Relaxed point defects in SiN3Ga3C (P3m1)

Each is one defect in a periodic cell, named by the atoms that it adds and removes. Nearby atoms may have rearranged, and its site needn't be the most stable one. Unless it was free, the lattice is the bulk crystal's, which may come from another functional.

One interstitial C atom (C13Ga36N36Si12, charge +3, atomic moments summing to 0.6 μB), loosely relaxed in r2SCAN+rVV10:
97
Lattice="0 0 10.2995 9.4241 5.441 0 0 10.882 0" pbc="T T T"
Si 1.571 2.726 0.025
Si 3.158 5.439 0.013
Si 9.422 5.439 0.025
Si 6.28 5.455 0.012
Si 1.573 8.128 0.035
Si 4.704 8.15 0.015
Si 7.825 8.179 0.034
Si 3.148 10.879 0.024
Si 6.29 10.896 0.013
Si 9.411 10.879 0.014
Si 4.743 13.619 0.038
Si 7.865 13.591 0.012
N 0.001 -0.001 1.817
N 1.571 2.723 1.816
N 4.73 2.73 1.824
N 0.001 5.435 1.812
N 3.146 5.434 1.81
N 6.29 5.445 1.81
N 1.573 8.14 1.821
N 4.708 8.164 1.812
N 7.837 8.173 1.82
N 3.144 10.881 1.815
N 6.279 10.888 1.81
N 7.862 13.605 1.81
Ga 3.155 1.821 2.477
Ga 1.572 4.541 2.499
Ga 4.72 4.541 2.507
Ga 7.85 4.531 2.499
Ga 3.147 7.245 2.507
Ga 6.275 7.256 2.507
Ga 9.408 7.264 2.477
Ga 1.572 9.956 2.477
Ga 4.719 9.972 2.5
Ga 7.848 9.984 2.506
Ga 6.293 12.698 2.507
Ga 9.423 12.688 2.507
N 3.165 1.828 4.392
N 1.571 4.54 4.427
N 4.72 4.54 4.424
N 7.85 4.531 4.426
N 3.143 7.247 4.424
N 6.274 7.258 4.423
N 9.403 7.267 4.392
N 1.57 9.951 4.392
N 4.717 9.973 4.427
N 7.847 9.981 4.422
N 6.292 12.699 4.423
N 9.422 12.686 4.423
Ga 0.003 0.001 4.986
Ga 1.572 2.717 4.986
Ga 3.139 10.884 4.986
Ga 4.73 2.731 5.085
Ga 3.15 5.437 5.091
Ga 6.284 5.45 5.092
Ga 1.57 8.144 5.084
Ga 4.704 8.158 5.092
Ga 7.838 8.17 5.083
Ga 6.284 10.891 5.091
Ga 9.417 10.876 5.092
Ga 7.862 13.599 5.092
C 1.571 0.907 6.728
N 0.32 0.184 6.953
N 1.57 2.348 6.952
N 4.771 2.754 7.012
N 3.148 5.394 7.019
N 6.323 5.468 7.019
N 1.571 8.091 7.01
N 4.668 8.182 7.019
N 7.792 8.196 7.009
N 9.421 10.832 7.019
N 6.246 10.91 7.018
N 2.818 11.068 6.951
N 7.898 13.622 7.019
Ga 4.743 4.554 7.747
Ga 3.143 7.218 7.746
Ga 6.248 7.27 7.746
Ga 7.823 9.994 7.745
Ga 6.315 12.712 7.746
Ga 9.421 12.657 7.746
Ga 7.763 4.481 7.794
Ga 1.572 4.641 7.795
Ga 4.807 9.921 7.795
Ga 3.332 1.923 7.872
Ga 9.23 7.364 7.87
Ga 1.569 9.752 7.87
C 3.156 1.822 9.814
C 1.571 4.522 9.771
C 4.723 4.535 9.766
C 0.004 7.245 9.764
C 3.141 7.246 9.764
C 6.276 7.262 9.764
C 9.411 7.262 9.811
C 1.571 9.96 9.811
C 4.702 9.981 9.77
C 7.845 9.978 9.762
C 6.29 12.703 9.765
C 7.867 15.422 9.771

One interstitial C atom (C13Ga36N36Si12, charge -1, atomic moments summing to 0.6 μB), loosely relaxed in r2SCAN+rVV10:
97
Lattice="0 0 10.2995 9.4241 5.441 0 0 10.882 0" pbc="T T T"
Si 6.317 5.438 0.006
Si 1.602 8.097 0.007
Si 7.842 8.239 0.027
Si 3.099 10.873 0.006
Si 6.225 10.909 0.005
Si 7.793 13.521 0.009
C 9.145 6.747 0.112
Si 9.398 15.929 0.163
N 1.566 2.745 1.749
N 4.685 2.723 1.808
N 3.151 5.431 1.806
N 6.297 5.436 1.819
N 1.596 8.09 1.816
N 4.696 8.156 1.808
N 7.773 8.281 1.836
N 3.109 10.866 1.815
N 6.224 10.902 1.813
N 9.412 10.884 1.8
N 7.803 13.529 1.821
N 0.005 10.559 1.96
Ga 9.354 7.138 2.23
Ga 3.098 1.81 2.47
Ga 1.551 4.532 2.476
Ga 4.708 4.532 2.498
Ga 3.156 7.221 2.516
Ga 6.283 7.267 2.49
Ga 4.693 9.967 2.502
Ga 7.819 10.037 2.51
Ga 6.227 12.68 2.523
Ga 9.415 12.687 2.501
Ga 1.621 9.874 2.584
Ga 7.792 15.322 2.576
N 9.408 7.227 4.29
N 1.561 4.549 4.391
N 4.708 4.53 4.419
N 3.137 7.25 4.432
N 6.262 7.243 4.409
N 4.702 9.969 4.423
N 7.843 10.004 4.421
N 3.142 12.681 4.389
N 6.264 12.693 4.439
N 9.417 12.699 4.426
N 1.586 9.951 4.485
N 7.822 15.393 4.479
Ga 1.549 2.709 5.006
Ga 7.858 8.159 5.025
Ga 4.69 2.72 5.113
Ga 3.135 5.431 5.105
Ga 6.269 5.444 5.135
Ga 9.414 5.451 5.087
Ga 1.565 8.141 5.146
Ga 4.711 8.159 5.116
Ga 3.142 10.884 5.131
Ga 6.271 10.876 5.123
Ga 9.418 10.881 5.112
Ga 7.842 13.583 5.142
N 1.615 2.764 6.916
N 7.832 8.189 6.945
N 4.71 2.727 7.029
N 6.286 5.446 7.049
N 3.157 5.454 7.017
N 9.419 5.473 7.039
N 4.713 8.17 7.031
N 3.132 10.888 7.046
N 6.265 10.888 7.033
N 9.42 10.884 7.03
N 7.852 13.593 7.049
N 1.565 8.155 7.054
Ga 0.026 1.9 7.61
Ga 3.122 1.83 7.718
Ga 1.582 4.549 7.713
Ga 4.714 4.54 7.744
Ga 3.151 7.257 7.739
Ga 6.303 7.272 7.729
Ga 1.553 9.978 7.748
Ga 4.702 9.979 7.748
Ga 7.84 9.975 7.743
Ga 6.269 12.694 7.743
Ga 9.418 12.687 7.758
Ga 7.86 15.414 7.751
C 0.044 2.352 9.5
C 1.625 4.656 9.743
C 3.115 1.824 9.752
C 4.721 4.544 9.771
C 3.18 7.257 9.76
C 6.298 7.271 9.757
C 1.589 9.878 9.773
C 4.68 9.982 9.773
C 7.78 10.064 9.772
C 6.221 12.684 9.762
C 9.412 12.689 9.78
C 7.796 15.278 9.77
Si 1.626 2.874 10.246
Si 4.695 2.732 10.297
Si 3.181 5.482 10.296
Si 4.72 8.172 10.294
Si 9.405 10.89 10.29

One interstitial C atom (C13Ga36N36Si12, charge -3, atomic moments summing to 0.8 μB), loosely relaxed in r2SCAN+rVV10:
97
Lattice="0 0 10.2995 9.4241 5.441 0 0 10.882 0" pbc="T T T"
Si 4.687 2.71 0.029
Si 3.134 5.44 0.014
Si 6.278 5.44 0.011
Si 1.566 8.181 0.014
Si 4.705 8.165 0.017
Si 7.858 8.156 0.002
Si 6.273 10.883 0.017
Si 9.421 10.883 0.014
Si 7.848 13.606 0.013
N 1.55 2.781 1.729
N 9.354 5.412 1.711
N 4.675 2.704 1.823
N 3.137 5.445 1.813
N 6.272 5.443 1.813
N 1.564 8.189 1.806
N 4.706 8.162 1.817
N 7.857 8.157 1.793
N 3.166 10.858 1.757
N 6.278 10.882 1.816
N 9.416 10.887 1.816
N 7.847 13.599 1.814
Ga 1.565 4.519 2.502
Ga 4.704 4.512 2.515
Ga 7.859 4.542 2.497
Ga 0.016 7.266 2.512
Ga 3.116 7.267 2.514
Ga 6.292 7.268 2.51
Ga 4.687 9.988 2.509
Ga 7.847 9.957 2.512
Ga 6.256 12.707 2.515
Ga 0.051 1.771 2.596
Ga 1.54 10.075 2.64
Ga 3.009 1.761 2.673
C 1.474 0.907 3.811
N 1.591 4.481 4.418
N 4.831 4.588 4.423
N 0.022 7.149 4.424
N 3.189 7.114 4.418
N 6.195 7.31 4.421
N 4.686 10.005 4.424
N 7.765 10.068 4.419
N 6.416 12.753 4.421
N 7.923 15.447 4.415
N 9.109 7.515 4.497
N 1.674 9.573 4.531
N 3.503 12.862 4.56
Ga 1.597 2.577 5.024
Ga 0.147 10.945 5.008
Ga 3.036 10.959 5.047
Ga 3.195 5.331 5.102
Ga 6.37 5.518 5.097
Ga 4.626 8.19 5.101
Ga 9.414 10.786 5.098
Ga 6.222 10.968 5.103
Ga 7.977 13.628 5.1
Ga 1.617 7.903 5.186
Ga 7.648 8.309 5.177
Ga 4.951 13.717 5.196
N 1.577 2.709 6.989
N 3.161 5.416 7.03
N 6.298 5.464 7.024
N 4.688 8.164 7.032
N 0.013 10.886 6.977
N 3.135 10.889 7.007
N 6.271 10.908 7.032
N 9.415 10.86 7.028
N 7.884 13.601 7.027
N 1.576 8.086 7.093
N 7.793 8.2 7.082
N 4.782 13.64 7.106
Ga 3.157 1.823 7.691
Ga 1.573 4.508 7.706
Ga 7.876 4.547 7.7
Ga 9.413 7.261 7.668
Ga 1.571 9.959 7.68
Ga 4.691 9.99 7.717
Ga 4.738 4.554 7.77
Ga 3.151 7.223 7.766
Ga 6.257 7.265 7.758
Ga 7.832 9.997 7.761
Ga 6.315 12.707 7.774
Ga 9.422 12.666 7.762
C 3.136 1.816 9.731
C 7.83 4.525 9.724
C 1.564 4.551 9.733
C 9.413 7.258 9.711
C 1.563 9.974 9.721
C 4.714 9.97 9.746
C 4.707 4.538 9.788
C 3.141 7.251 9.784
C 6.268 7.253 9.776
C 7.846 9.985 9.78
C 6.281 12.695 9.791
C 9.414 12.693 9.781
Si 1.563 2.728 10.274
Si 9.407 5.438 10.262
Si 3.134 10.884 10.292

One interstitial Ga atom (C12Ga37N36Si12, charge +3), loosely relaxed in r2SCAN+rVV10:
97
Lattice="0 0 10.2995 9.4241 5.441 0 0 10.882 0" pbc="T T T"
Si 4.737 2.734 0.007
Si 6.274 5.435 0.02
Si 3.144 5.453 0.021
Si 1.571 8.136 0.004
Si 4.722 8.153 0.021
Si 7.83 8.174 0.005
Si 6.293 10.876 0.021
Si 9.422 10.893 0.022
Si 7.845 13.596 0.021
Si 1.572 2.819 0.114
Si 9.344 5.394 0.112
Si 3.226 10.835 0.111
N 4.699 2.712 1.805
N 0.005 5.442 1.819
N 3.137 5.442 1.818
N 6.285 5.435 1.817
N 1.571 8.178 1.801
N 4.716 8.164 1.818
N 7.868 8.153 1.802
N 6.281 10.876 1.818
N 7.85 13.606 1.818
N 1.57 2.729 1.871
N 3.148 10.877 1.868
N 9.417 16.317 1.872
Ga 3.151 1.818 2.549
Ga 4.708 4.541 2.501
Ga 7.826 4.518 2.55
Ga 1.571 4.563 2.549
Ga 6.279 7.246 2.501
Ga 3.149 7.255 2.501
Ga 9.412 7.26 2.55
Ga 1.571 9.962 2.55
Ga 4.736 9.959 2.548
Ga 7.857 9.981 2.502
Ga 6.287 12.687 2.501
Ga 9.416 12.696 2.502
N 4.716 4.546 4.412
N 3.145 7.24 4.412
N 6.264 7.252 4.412
N 7.843 9.986 4.413
N 6.296 12.693 4.412
N 9.413 12.68 4.413
N 3.151 1.819 4.467
N 1.567 4.529 4.459
N 7.852 4.533 4.46
N 9.411 7.259 4.468
N 1.568 9.962 4.467
N 4.707 9.974 4.458
Ga 1.569 2.721 5.115
Ga 4.757 2.746 5.057
Ga 3.148 5.435 5.115
Ga 6.279 5.45 5.116
Ga 9.418 5.437 5.113
Ga 1.568 8.108 5.06
Ga 4.7 8.152 5.114
Ga 7.805 8.186 5.059
Ga 3.142 10.879 5.113
Ga 6.28 10.89 5.116
Ga 9.411 10.875 5.115
Ga 7.859 13.593 5.116
N 4.841 2.795 6.982
N 3.148 5.398 7.037
N 6.31 5.469 7.038
N 1.569 8.017 6.984
N 4.668 8.171 7.036
N 7.726 8.233 6.984
N 9.411 10.838 7.038
N 6.249 10.909 7.038
N 7.891 13.611 7.039
N 0.032 0.018 7.079
N 1.57 2.671 7.084
N 3.099 10.903 7.081
Ga 9.213 7.363 7.582
Ga 1.561 9.74 7.587
Ga 3.35 12.811 7.57
Ga 4.746 4.578 7.748
Ga 3.156 7.198 7.746
Ga 6.221 7.265 7.745
Ga 7.811 10.017 7.747
Ga 9.403 12.638 7.746
Ga 6.338 12.703 7.749
Ga 1.567 4.536 7.761
Ga 7.844 4.528 7.76
Ga 4.712 9.969 7.76
Ga 1.58 0.92 8.693
C 0.033 1.795 9.771
C 3.111 1.798 9.773
C 4.705 4.534 9.77
C 7.838 4.524 9.785
C 1.57 4.557 9.784
C 6.286 7.246 9.768
C 3.145 7.261 9.768
C 1.569 10.014 9.769
C 4.729 9.962 9.783
C 7.861 9.974 9.77
C 6.279 12.687 9.771
C 9.419 12.701 9.769

One interstitial Ga atom (C12Ga37N36Si12, charge +1), relaxed in r2SCAN+rVV10:
97
Lattice="0 0 10.2995 9.4241 5.441 0 0 10.882 0" pbc="T T T"
Si 1.582 2.745 0.005
Si 4.756 2.746 0.007
Si 0.003 5.447 0.002
Si 9.42 5.438 0.008
Si 1.583 8.126 0.007
Si 4.719 8.16 0.001
Si 7.828 8.188 0.007
Si 3.169 10.879 0.005
Si 7.868 13.602 -0.001
N 0.003 0.001 1.801
N 1.583 2.736 1.798
N 4.764 2.75 1.79
N 0.001 5.442 1.805
N 3.163 5.441 1.801
N 6.293 5.457 1.802
N 1.582 8.115 1.789
N 4.714 8.161 1.804
N 7.819 8.194 1.789
N 3.161 10.884 1.798
N 6.294 10.9 1.801
N 7.873 13.603 1.803
Ga 3.184 1.838 2.424
Ga 9.401 7.282 2.42
Ga 1.583 9.941 2.42
Ga 4.731 4.547 2.503
Ga 7.852 4.533 2.477
Ga 1.583 4.555 2.477
Ga 0.007 7.25 2.504
Ga 3.155 7.248 2.503
Ga 6.282 7.263 2.503
Ga 4.736 9.974 2.476
Ga 7.854 9.99 2.504
Ga 6.303 12.705 2.503
N 3.24 1.87 4.311
N 9.347 7.315 4.308
N 1.584 9.879 4.308
N 7.847 4.53 4.399
N 1.58 4.56 4.4
N 4.734 4.554 4.417
N 0.002 7.242 4.417
N 3.159 7.241 4.417
N 6.273 7.263 4.416
N 4.74 9.97 4.399
N 7.851 9.997 4.418
N 6.311 12.705 4.417
Ga 0 0 4.929
Ga 1.583 2.741 4.945
Ga 3.167 10.882 4.944
Ga 4.753 2.745 5.085
Ga 0.001 5.439 5.104
Ga 3.161 5.438 5.103
Ga 6.295 5.458 5.102
Ga 1.581 8.13 5.082
Ga 4.711 8.163 5.103
Ga 7.831 8.186 5.082
Ga 6.29 10.9 5.103
Ga 7.874 13.605 5.103
Ga 1.569 0.905 6.39
N 4.765 2.751 7.013
N 0.006 5.435 7.021
N 3.155 5.434 7.02
N 6.302 5.456 7.018
N 1.58 8.117 7.009
N 4.709 8.172 7.019
N 7.818 8.192 7.008
N 6.283 10.897 7.019
N 7.875 13.612 7.019
N 1.578 2.755 7.11
N 9.405 5.43 7.124
N 3.174 10.872 7.109
Ga 4.735 4.563 7.727
Ga 3.164 7.238 7.726
Ga 6.266 7.259 7.727
Ga 7.85 10.003 7.727
Ga 6.318 12.702 7.727
Ga 9.419 12.68 7.728
Ga 7.817 4.514 7.764
Ga 1.58 4.59 7.762
Ga 4.764 9.956 7.762
Ga 3.3 1.908 7.86
Ga 9.276 7.348 7.866
Ga 1.577 9.8 7.866
C 3.156 7.254 9.748
C 6.285 7.261 9.75
C 7.86 9.988 9.749
C 3.168 1.829 9.815
C 4.726 4.545 9.751
C 7.854 4.535 9.777
C 1.58 4.552 9.775
C 0.007 7.254 9.751
C 9.417 7.271 9.819
C 1.581 9.961 9.819
C 4.732 9.974 9.775
C 6.3 12.702 9.751
Si 3.16 5.448 10.297
Si 6.29 5.453 10.298
Si 6.298 10.894 10.297

One interstitial Ga atom (C12Ga37N36Si12, charge +2, atomic moments summing to 0.8 μB), loosely relaxed in r2SCAN+rVV10:
97
Lattice="0 0 10.2995 9.4241 5.441 0 0 10.882 0" pbc="T T T"
Si 1.581 2.741 0.011
Si 4.752 2.743 0.019
Si 9.422 5.439 0.013
Si 1.582 8.132 0.016
Si 7.833 8.185 0.016
Si 3.165 10.88 0.011
N 0.002 0.001 1.813
N 1.579 2.734 1.811
N 4.746 2.74 1.809
N 0.001 5.446 1.799
N 3.161 5.446 1.797
N 6.287 5.455 1.795
N 1.581 8.136 1.806
N 4.717 8.16 1.798
N 7.837 8.183 1.806
N 3.158 10.882 1.811
N 6.297 10.895 1.797
N 7.868 13.599 1.796
Ga 3.17 1.83 2.451
Ga 4.725 4.549 2.499
Ga 7.837 4.525 2.457
Ga 1.581 4.566 2.461
Ga 0.004 7.253 2.499
Ga 3.157 7.252 2.5
Ga 6.283 7.259 2.498
Ga 9.411 7.272 2.45
Ga 1.58 9.954 2.45
Ga 4.744 9.968 2.46
Ga 7.859 9.99 2.5
Ga 6.302 12.7 2.499
N 3.196 1.845 4.37
N 4.718 4.547 4.415
N 7.811 4.51 4.381
N 1.58 4.601 4.384
N 0.003 7.261 4.414
N 3.161 7.261 4.415
N 6.289 7.254 4.413
N 9.392 7.285 4.37
N 1.581 9.933 4.37
N 4.775 9.95 4.384
N 7.868 9.989 4.416
N 6.297 12.695 4.415
Ga 1.583 2.818 4.94
Ga 9.355 5.401 4.936
Ga 3.232 10.843 4.94
Ga 4.749 2.742 5.094
Ga 3.164 5.459 5.102
Ga 6.277 5.452 5.1
Ga 1.582 8.138 5.091
Ga 4.728 8.15 5.103
Ga 7.839 8.182 5.091
Ga 6.31 10.893 5.103
Ga 9.422 10.901 5.104
Ga 7.86 13.592 5.101
Ga 1.576 0.91 6.371
N 4.771 2.754 7.015
N 0.006 5.429 7.019
N 3.155 5.427 7.018
N 6.307 5.46 7.015
N 1.581 8.113 7.011
N 4.705 8.174 7.018
N 7.816 8.196 7.011
N 6.278 10.901 7.019
N 7.882 13.615 7.016
N 0.012 0.007 7.056
N 1.581 2.721 7.052
N 3.146 10.891 7.052
Ga 4.741 4.565 7.733
Ga 3.162 7.233 7.732
Ga 6.265 7.264 7.732
Ga 7.845 10.004 7.734
Ga 6.324 12.706 7.734
Ga 9.423 12.676 7.732
Ga 7.823 4.517 7.751
Ga 1.579 4.581 7.751
Ga 4.756 9.96 7.751
Ga 3.315 1.915 7.866
Ga 9.267 7.356 7.868
Ga 1.579 9.79 7.867
C 3.164 1.827 9.814
C 1.58 4.542 9.765
C 4.727 4.542 9.754
C 7.862 4.539 9.763
C 0.01 7.254 9.753
C 3.152 7.255 9.752
C 6.287 7.263 9.752
C 9.421 7.267 9.815
C 1.58 9.966 9.815
C 4.723 9.979 9.764
C 7.859 9.984 9.754
C 6.297 12.705 9.755
Si 0.001 5.447 10.296
Si 3.161 5.447 10.294
Si 6.289 5.455 10.293
Si 4.718 8.159 10.295
Si 6.297 10.896 10.294
Si 7.869 13.601 10.293

One interstitial Si atom (C12Ga36N36Si13, charge +4), loosely relaxed in r2SCAN+rVV10:
97
Lattice="0 0 10.2995 9.4241 5.441 0 0 10.882 0" pbc="T T T"
Si 1.572 2.734 0.035
Si 3.157 5.439 0.004
Si 9.414 5.434 0.039
Si 6.281 5.455 0.003
Si 1.574 8.115 0.046
Si 4.705 8.152 0.006
Si 7.815 8.185 0.046
Si 3.155 10.875 0.035
Si 6.289 10.896 0.004
Si 9.413 10.879 0.007
Si 7.866 13.592 0.004
Si 4.753 2.744 0.05
N 1.572 2.728 1.833
N 4.732 2.731 1.838
N 3.149 5.44 1.802
N 6.282 5.446 1.802
N 9.418 5.436 1.837
N 1.573 8.141 1.834
N 4.71 8.158 1.804
N 7.838 8.173 1.833
N 3.15 10.878 1.833
N 6.286 10.888 1.802
N 9.421 10.881 1.805
N 7.859 13.598 1.802
Ga 3.158 1.823 2.473
Ga 4.716 4.548 2.504
Ga 7.822 4.515 2.474
Ga 1.573 4.568 2.472
Ga 3.153 7.246 2.504
Ga 6.273 7.25 2.504
Ga 9.408 7.265 2.472
Ga 1.572 9.955 2.473
Ga 4.743 9.958 2.472
Ga 7.852 9.988 2.506
Ga 6.297 12.692 2.504
Ga 9.416 12.688 2.505
N 3.144 1.815 4.426
N 4.704 4.535 4.422
N 7.8 4.503 4.402
N 1.571 4.596 4.402
N 6.287 7.247 4.421
N 3.147 7.262 4.421
N 9.422 7.254 4.424
N 4.766 9.945 4.402
N 1.57 9.973 4.424
N 7.863 9.977 4.422
N 6.28 12.689 4.422
N 9.42 12.702 4.422
Ga 1.57 2.816 4.906
Ga 3.225 10.834 4.908
Ga 9.342 16.274 4.91
Ga 4.738 2.736 5.096
Ga 6.261 5.447 5.1
Ga 3.158 5.459 5.101
Ga 1.571 8.134 5.094
Ga 4.72 8.14 5.102
Ga 7.831 8.175 5.094
Ga 6.306 10.888 5.102
Ga 9.409 10.899 5.103
Ga 7.848 13.58 5.102
Si 1.571 0.907 6.639
N 0.14 0.08 6.991
N 1.569 2.558 6.99
N 4.782 2.76 7.015
N 3.15 5.398 7.021
N 6.318 5.468 7.02
N 1.57 8.08 7.012
N 4.67 8.181 7.021
N 7.782 8.201 7.011
N 9.42 10.834 7.023
N 6.249 10.91 7.022
N 3.001 10.963 6.99
N 7.895 13.618 7.021
Ga 4.749 4.567 7.748
Ga 3.151 7.207 7.746
Ga 6.232 7.269 7.747
Ga 7.816 10.006 7.748
Ga 9.412 12.643 7.747
Ga 6.329 12.711 7.748
Ga 7.798 4.502 7.762
Ga 1.573 4.594 7.762
Ga 4.765 9.946 7.762
Ga 3.391 1.957 7.929
Ga 9.173 7.399 7.927
Ga 1.568 9.685 7.928
C 3.157 1.822 9.839
C 1.572 4.519 9.761
C 4.723 4.535 9.764
C 7.868 4.542 9.761
C 0.005 7.245 9.763
C 3.14 7.246 9.762
C 6.277 7.263 9.762
C 9.41 7.262 9.837
C 1.571 9.959 9.838
C 4.701 9.983 9.761
C 7.846 9.978 9.764
C 6.29 12.704 9.765

One interstitial Si atom (C12Ga36N36Si13, charge +3, atomic moments summing to 0.6 μB), loosely relaxed in r2SCAN+rVV10:
97
Lattice="0 0 10.2995 9.4241 5.441 0 0 10.882 0" pbc="T T T"
Si 1.571 2.736 0.034
Si 4.753 2.744 0.043
Si 3.154 5.436 0.004
Si 9.413 5.434 0.038
Si 6.283 5.453 0.006
Si 1.573 8.113 0.039
Si 4.704 8.155 0.006
Si 7.813 8.186 0.039
Si 3.156 10.874 0.034
Si 6.286 10.895 0.005
Si 9.415 10.877 0.008
Si 7.865 13.595 0.006
N 1.57 2.727 1.827
N 4.74 2.736 1.827
N 3.149 5.435 1.806
N 6.287 5.448 1.807
N 9.418 5.436 1.831
N 1.573 8.126 1.822
N 4.707 8.16 1.807
N 7.824 8.18 1.823
N 3.148 10.876 1.827
N 6.282 10.891 1.806
N 9.42 10.877 1.809
N 7.862 13.601 1.807
Ga 3.164 1.826 2.457
Ga 4.72 4.546 2.508
Ga 7.832 4.521 2.489
Ga 1.573 4.558 2.484
Ga 3.151 7.241 2.507
Ga 6.27 7.253 2.508
Ga 9.396 7.27 2.458
Ga 1.571 9.943 2.458
Ga 4.735 9.963 2.484
Ga 7.847 9.989 2.509
Ga 6.298 12.696 2.508
Ga 9.417 12.685 2.508
N 3.187 1.84 4.38
N 4.718 4.543 4.424
N 7.828 4.519 4.416
N 1.57 4.565 4.412
N 3.146 7.244 4.423
N 6.272 7.254 4.424
N 9.381 7.28 4.381
N 1.571 9.924 4.381
N 4.739 9.958 4.412
N 7.847 9.984 4.424
N 6.293 12.697 4.424
N 9.418 12.686 4.424
Ga 1.572 2.76 4.917
Ga 9.392 5.422 4.92
Ga 3.176 10.863 4.917
Ga 4.745 2.739 5.092
Ga 3.155 5.441 5.104
Ga 6.276 5.453 5.106
Ga 1.571 8.123 5.09
Ga 4.705 8.148 5.103
Ga 7.821 8.179 5.09
Ga 6.289 10.894 5.104
Ga 9.41 10.882 5.104
Ga 7.86 13.59 5.106
Si 1.573 0.908 6.568
N 0.124 0.071 7.044
N 1.573 2.582 7.041
N 4.775 2.756 7.016
N 3.149 5.397 7.024
N 6.322 5.467 7.026
N 1.571 8.089 7.014
N 4.67 8.182 7.023
N 7.79 8.197 7.014
N 9.42 10.835 7.024
N 6.248 10.91 7.024
N 3.022 10.953 7.041
N 7.896 13.623 7.026
Ga 4.752 4.564 7.745
Ga 3.148 7.207 7.742
Ga 6.234 7.272 7.744
Ga 7.815 10.005 7.744
Ga 9.416 12.645 7.744
Ga 6.329 12.715 7.745
Ga 7.833 4.522 7.759
Ga 1.572 4.565 7.758
Ga 4.74 9.961 7.757
Ga 3.369 1.945 7.922
Ga 9.198 7.388 7.92
Ga 1.573 9.713 7.92
C 3.159 1.823 9.842
C 1.571 4.523 9.764
C 4.724 4.536 9.764
C 7.866 4.54 9.767
C 0.003 7.243 9.763
C 3.141 7.244 9.761
C 6.275 7.261 9.762
C 9.407 7.263 9.839
C 1.571 9.956 9.84
C 4.703 9.981 9.764
C 7.845 9.979 9.763
C 6.291 12.704 9.764

N in place of one Ga atom (C12Ga35N37Si12, charge +2), loosely relaxed in r2SCAN+rVV10:
96
Lattice="0 0 10.2995 9.4241 5.441 0 0 10.882 0" pbc="T T T"
Si 4.713 2.722 0.001
Si 3.14 5.444 0
Si 6.273 5.438 0.008
Si 1.566 8.156 -0.001
Si 4.699 8.161 0.002
Si 3.14 10.88 0.009
Si 6.273 10.886 0.001
Si 9.418 10.887 0.01
Si 7.845 13.596 0
N 1.543 2.708 1.74
N 9.418 5.462 1.743
N 7.869 8.148 1.739
N 4.698 2.712 1.812
N 3.125 5.437 1.811
N 6.278 5.441 1.815
N 1.568 8.171 1.81
N 4.715 8.154 1.814
N 3.135 10.882 1.816
N 6.288 10.876 1.813
N 9.418 10.879 1.817
N 7.845 13.611 1.812
Ga 9.418 7.252 2.449
Ga 3.117 1.817 2.495
Ga 1.559 4.517 2.497
Ga 4.701 4.531 2.497
Ga 7.857 4.545 2.496
Ga 3.136 7.254 2.506
Ga 6.294 7.257 2.495
Ga 1.554 9.986 2.495
Ga 4.71 9.972 2.499
Ga 7.853 9.956 2.495
Ga 6.276 12.694 2.507
Ga 9.418 12.7 2.497
N 3.101 1.822 4.436
N 1.556 4.502 4.438
N 4.702 4.532 4.417
N 7.87 4.556 4.437
N 3.136 7.255 4.433
N 6.308 7.264 4.437
N 9.417 7.253 4.352
N 7.855 9.943 4.438
N 1.538 9.998 4.437
N 4.707 9.973 4.42
N 6.275 12.695 4.434
N 9.418 12.698 4.418
Ga 1.509 2.688 5.105
Ga 4.692 2.719 5.102
Ga 3.129 5.432 5.103
Ga 6.267 5.436 5.093
Ga 9.416 5.503 5.105
Ga 7.902 8.13 5.103
Ga 1.561 8.172 5.103
Ga 4.717 8.16 5.105
Ga 3.142 10.877 5.095
Ga 6.283 10.873 5.104
Ga 9.418 10.892 5.097
Ga 7.852 13.612 5.103
N 4.642 2.701 7.027
N 3.087 5.396 7.029
N 6.256 5.43 7.011
N 4.772 8.143 7.03
N 1.55 8.232 7.029
N 6.329 10.837 7.029
N 3.157 10.87 7.014
N 9.42 10.91 7.015
N 7.861 13.672 7.028
N 1.235 2.533 7.132
N 9.415 5.832 7.136
N 8.181 7.969 7.136
N 9.409 7.255 7.614
Ga 4.683 4.521 7.74
Ga 3.135 7.255 7.73
Ga 4.731 9.963 7.743
Ga 6.275 12.697 7.732
Ga 9.416 12.728 7.741
Ga 1.497 4.531 7.759
Ga 7.813 4.597 7.76
Ga 6.312 7.196 7.759
Ga 1.594 10.039 7.759
Ga 7.917 9.978 7.76
Ga 3.099 12.639 7.758
C 9.419 7.253 9.548
C 1.561 4.543 9.757
C 4.706 4.534 9.767
C 7.84 4.531 9.757
C 6.268 7.249 9.756
C 3.135 7.253 9.76
C 1.572 9.973 9.756
C 4.706 9.973 9.771
C 7.848 9.983 9.757
C 3.143 12.69 9.756
C 6.276 12.694 9.761
C 9.417 12.695 9.768
Si 1.6 2.74 10.234
Si 7.813 8.179 10.233
Si 9.418 16.284 10.236
